Relaxed surfaces of Nb6O13 (C2/m)

Miller indices refer to the conventional cell with roughly a = 12.7 Å, b = 3.9 Å, c = 10.6 Å, beta = 101.0°. A slab's termination, or an adsorbate's site, needn't be the most stable one. Unless it was free, the lattice is the bulk crystal's, which may come from another functional.

A (001) slab (Nb6O13), relaxed in r2SCAN:
19
Lattice="3.8548 0 0 -1.9274 6.5218 0 0 0 23.1386" pbc="T T F"
O -0.003 2.371 7.283
O 1.929 4.145 7.28
O 0 6.52 7.463
Nb 0.002 4.593 7.749
Nb 1.924 1.925 7.75
O 1.925 1.921 9.541
O 0.002 4.599 9.539
O 1.927 0 11.569
Nb 1.925 1.893 11.57
O -0.002 2.373 11.57
O 1.929 4.149 11.568
Nb 0.002 4.628 11.569
O 1.925 1.923 13.6
O 0.003 4.6 13.598
Nb 1.925 1.929 15.39
Nb 0.003 4.596 15.388
O 1.928 0.002 15.676
O -0.002 2.377 15.858
O 1.93 4.15 15.855
